Relaxed structures: ZrGe2 on Cd2SeTe(001)

The contact is strained to fit the semiconductor's face, in one or more orientations, and the learned potential PET-MAD chose the terminations. DFT then relaxed each cell, with the semiconductor's middle held.

A periodic cell with two interfaces (Cd28Ge40Se18Te16Zr26), relaxed in r2SCAN:
128
Lattice="9.0005 0 0 0 9.0015 0 -3.616 1.4 41.0084" pbc="T T T"
Te 0 2.25 0.846
Te 4.5 2.25 0.846
Te 0 6.751 0.846
Te 4.5 6.751 0.846
Cd 0 4.501 2.538
Cd 4.5 4.501 2.538
Cd 0 9.002 2.538
Cd 4.5 9.002 2.538
Se 2.25 4.501 4.008
Se 6.75 4.501 4.008
Se 2.25 9.002 4.008
Se 6.75 9.002 4.008
Cd 2.25 2.25 5.478
Cd 6.75 2.25 5.478
Cd 2.25 6.751 5.478
Cd 6.75 6.751 5.478
Te -0.042 2.538 7.149
Te 4.542 6.456 7.148
Te 4.476 2.033 7.206
Te 0.025 6.951 7.212
Cd 3.6 4.252 8.787
Cd 0.922 4.73 8.789
Cd 4.562 8.7 8.794
Cd -0.036 9.288 8.784
Se 6.747 8.981 10.749
Se 1.289 1.564 10.887
Se 3.223 7.387 10.892
Se 4.999 3.642 11.003
Se -0.474 5.331 11.007
Zr 2.266 4.493 11.915
Zr 4.024 0.866 11.976
Zr 7.672 2.694 11.955
Zr 5.849 6.278 11.956
Zr 0.506 8.09 11.979
Ge -0.468 0.873 14.01
Ge 5.874 1.781 13.99
Ge 3.107 2.692 13.996
Ge 0.484 3.554 13.994
Ge 6.764 4.485 14.013
Ge 4.043 5.411 13.997
Ge 1.42 6.274 14.002
Ge 7.652 7.185 13.992
Ge 4.991 8.093 14.014
Ge 2.265 8.982 14.029
Zr 4.962 3.585 16.126
Zr -0.432 5.381 16.132
Zr 1.355 1.779 16.151
Zr 3.166 7.182 16.153
Zr 6.763 8.982 16.154
Ge 4.063 0.886 16.802
Ge -1.342 2.682 16.793
Ge 2.266 4.482 16.799
Ge 5.869 6.28 16.794
Ge 0.464 8.077 16.803
Ge 5.868 1.787 18.563
Ge 0.466 3.587 18.559
Ge 4.074 5.385 18.564
Ge -1.328 7.186 18.557
Ge 2.274 8.984 18.566
Zr -0.42 0.894 19.155
Zr 3.181 2.695 19.162
Zr 6.764 4.484 19.157
Zr 1.366 6.278 19.163
Zr 4.979 8.087 19.17
Ge 4.072 0.898 21.312
Ge 1.365 1.796 21.293
Ge -1.332 2.69 21.319
Ge 4.973 3.58 21.31
Ge 2.274 4.488 21.323
Ge -0.435 5.384 21.294
Ge 5.867 6.274 21.319
Ge 3.166 7.177 21.301
Ge 0.458 8.088 21.309
Ge 6.79 8.992 21.304
Zr 0.47 3.588 23.438
Zr -1.335 7.151 23.42
Zr 2.249 9.003 23.396
Zr 5.892 1.783 23.453
Zr 4.07 5.386 23.466
Ge -0.417 0.881 24.104
Ge 3.084 2.669 24.124
Ge 1.362 6.27 24.072
Ge 4.966 8.095 24.063
Ge 6.82 4.467 24.206
Ge 4.869 3.522 25.758
Ge 3.074 7.183 25.866
Ge -2.281 8.882 25.882
Ge -0.425 5.351 26.018
Ge 1.231 1.729 26.085
Zr 3.962 9.865 26.208
Zr 0.398 8.04 26.289
Zr -1.498 2.631 26.433
Zr 2.235 4.431 26.409
Zr 5.76 6.187 26.359
Se 3.867 6.053 28.31
Zr 4.685 3.574 28.47
Te -1.748 4.761 28.537
Te 5.705 9.892 28.576
Te 0.658 8.1 29.09
Te 1.788 3.501 29.225
Cd 0.874 1.309 30.815
Cd 0.95 5.803 30.763
Cd 5.322 5.029 31.148
Cd 5.294 2.193 31.202
Se -1.349 1.43 32.337
Se -1.336 5.891 32.29
Se 3.049 1.36 32.429
Se 3.102 5.939 32.4
Cd -1.336 3.685 33.824
Cd 3.102 3.664 33.832
Cd -1.367 8.142 33.789
Cd 3.14 8.141 33.868
Te 0.884 3.65 35.531
Te 5.384 3.65 35.531
Te 0.884 8.151 35.531
Te 5.384 8.151 35.531
Cd 0.884 1.4 37.222
Cd 5.384 1.4 37.222
Cd 0.884 5.901 37.222
Cd 5.384 5.901 37.222
Se -1.366 1.4 38.692
Se 3.134 1.4 38.692
Se -1.366 5.901 38.692
Se 3.134 5.901 38.692
Cd -1.366 3.65 40.162
Cd 3.134 3.65 40.162
Cd -1.366 8.151 40.162
Cd 3.134 8.151 40.162

A periodic cell with two interfaces (Cd35Ge64Se23Te21Zr40), relaxed in r2SCAN:
183
Lattice="-9.0005 4.5008 0 -4.5002 -9.0015 0 3.5811 -4.0395 42.829" pbc="T T T"
Te -9 -6.751 0.846
Te -4.5 -6.751 0.846
Te -9.001 -2.25 0.846
Te -4.5 -2.25 0.846
Te -9.001 2.25 0.846
Cd -4.5 -9.002 2.538
Cd -9.001 -4.501 2.538
Cd -4.5 -4.501 2.538
Cd -9.001 0 2.538
Cd -4.5 0 2.538
Se -11.251 -4.501 4.008
Se -6.75 -4.501 4.008
Se -2.25 -4.501 4.008
Se -6.75 0 4.008
Se -2.25 0 4.008
Cd -6.75 -6.751 5.478
Cd -11.251 -2.25 5.478
Cd -6.75 -2.25 5.478
Cd -2.25 -2.25 5.478
Cd -6.75 2.25 5.478
Te -4.498 -6.575 7.067
Te -8.959 -6.703 7.176
Te -8.994 -2.42 7.241
Te -4.49 -2.178 7.248
Te -9.033 2.274 7.175
Cd -4.849 -8.833 8.624
Cd -9.223 -0.094 8.762
Cd -4.235 -4.408 8.921
Cd -4.512 0.098 9.012
Cd -8.283 -4.593 9.117
Se -7.033 0.309 10.146
Se -3.062 -8.247 10.522
Se -5.942 -5.428 10.615
Se -2.163 -4.434 10.599
Se -2.179 -0.204 10.59
Se -9.298 -6.406 10.928
Zr -7.366 2.692 11.414
Ge -8.45 -2.984 11.476
Se -4.924 -1.854 11.689
Zr -5.085 -7.544 12.33
Zr -1.589 -6.206 12.625
Ge -0.233 -3.575 12.751
Zr -7.157 -0.699 12.762
Zr -3.864 0.406 12.802
Zr -6.199 -3.93 12.906
Zr -2.778 -2.857 12.939
Zr -9.458 -5.052 13.211
Ge -2.909 -8.69 13.505
Ge -7.176 -6.348 13.635
Ge -3.922 -5.22 13.657
Ge -1.409 -0.765 13.76
Ge -6.198 1.603 13.773
Ge -8.464 -2.72 13.987
Ge -2.062 -4.576 15.135
Ge -6.451 -2.213 15.128
Ge -3.505 -1.167 15.123
Ge -8.033 1.01 15.172
Ge -8.905 -6.806 15.395
Ge -5.603 -5.733 15.398
Ge -4.415 -9.018 15.497
Ge -10.202 -3.452 15.486
Zr -6.733 -7.987 16.342
Zr -11.228 -5.755 16.299
Zr -7.814 -4.483 16.285
Zr -4.398 -3.474 16.258
Zr -1.163 -2.272 16.279
Zr -5.657 -0.008 16.323
Zr -3.342 -6.74 16.383
Zr -8.91 -1.213 16.36
Ge -9.53 -5.12 18.538
Ge -6.141 -3.988 18.539
Ge -5.027 -1.741 18.538
Ge -2.78 -8.499 18.572
Ge -5.035 -7.369 18.581
Ge -7.281 -6.238 18.553
Ge -1.647 -6.242 18.585
Ge -3.901 -5.106 18.571
Ge -0.532 -3.992 18.556
Ge -8.394 -2.869 18.567
Ge -2.782 -2.868 18.55
Ge 0.582 -1.75 18.552
Ge -7.278 -0.613 18.582
Ge -1.659 -0.625 18.564
Ge -3.914 0.508 18.567
Ge -6.163 1.63 18.568
Zr -4.463 -9.059 20.812
Zr -8.965 -6.799 20.809
Zr -5.595 -5.678 20.815
Zr -2.213 -4.549 20.818
Zr -10.091 -3.436 20.815
Zr -6.71 -2.307 20.806
Zr -3.345 -1.181 20.807
Zr -7.847 1.075 20.818
Ge -6.716 -7.931 21.692
Ge -3.34 -6.804 21.694
Ge -11.217 -5.682 21.704
Ge -7.842 -4.553 21.698
Ge -4.464 -3.428 21.694
Ge -1.093 -2.3 21.704
Ge -8.965 -1.182 21.695
Ge -5.593 -0.052 21.69
Ge -5.023 -7.372 23.423
Ge -1.654 -6.244 23.428
Ge -9.532 -5.112 23.432
Ge -6.154 -3.988 23.422
Ge -2.78 -2.865 23.433
Ge 0.597 -1.738 23.437
Ge -7.281 -0.611 23.424
Ge -3.903 0.508 23.418
Zr -2.776 -8.493 24.337
Zr -7.277 -6.243 24.289
Zr -3.904 -5.116 24.307
Zr -0.532 -3.989 24.311
Zr -8.406 -2.864 24.309
Zr -5.03 -1.738 24.295
Zr -1.651 -0.616 24.312
Zr -6.153 1.636 24.311
Ge -6.711 -7.932 26.537
Ge -8.967 -6.804 26.537
Ge -5.59 -5.683 26.53
Ge -7.848 -4.555 26.529
Ge -4.468 -3.426 26.543
Ge -6.718 -2.301 26.544
Ge -3.339 -1.178 26.548
Ge -2.212 -10.18 26.595
Ge -4.465 -9.056 26.593
Ge -1.091 -7.928 26.589
Ge -3.341 -6.803 26.587
Ge 0.028 -5.677 26.568
Ge -2.22 -4.553 26.569
Ge 1.158 -3.421 26.57
Ge -1.091 -2.3 26.58
Ge -5.589 -0.053 26.552
Zr -8.379 -8.476 28.699
Zr -6.174 -4.021 28.684
Zr -2.804 -2.849 28.711
Zr -7.27 -0.611 28.702
Zr -3.899 -10.755 28.784
Zr -5.07 -7.341 28.771
Zr -1.663 -6.226 28.771
Zr -9.468 -5.152 28.776
Se -7.271 -6.245 29.91
Te -0.543 -3.99 30.23
Te -2.761 -8.493 30.252
Te -3.992 -5.016 30.334
Te -8.286 -2.846 30.297
Te -6.241 -9.613 30.376
Te -10.565 -7.487 30.364
Cd -5.022 -1.795 30.592
Cd -5.512 -0.276 32.926
Cd -0.844 -4.085 33.032
Cd -5.54 -8.707 33.099
Cd -5.403 -3.23 33.07
Se -3.159 -8.547 34.009
Se -7.704 -4.022 34.015
Se -7.819 -8.45 34.285
Se -3.122 -4.049 34.272
Se 1.369 -4.048 34.368
Cd -3.16 -10.612 35.663
Cd -3.187 -6.456 35.653
Cd 1.31 -6.48 35.667
Cd -7.654 -6.055 35.657
Cd -3.155 -1.742 35.713
Te -0.919 -10.791 37.351
Te -5.419 -6.29 37.351
Te -0.919 -6.29 37.351
Te -5.419 -1.789 37.351
Te -0.919 -1.789 37.351
Cd -5.419 -8.54 39.043
Cd -0.919 -8.54 39.043
Cd -5.419 -4.04 39.043
Cd -0.919 -4.04 39.043
Cd -5.419 0.461 39.043
Se -7.669 -8.54 40.512
Se -3.169 -8.54 40.512
Se -7.669 -4.04 40.512
Se -3.169 -4.04 40.512
Se 1.331 -4.04 40.512
Cd -3.169 -10.791 41.983
Cd -7.669 -6.29 41.983
Cd -3.169 -6.29 41.983
Cd 1.331 -6.29 41.983
Cd -3.169 -1.789 41.983
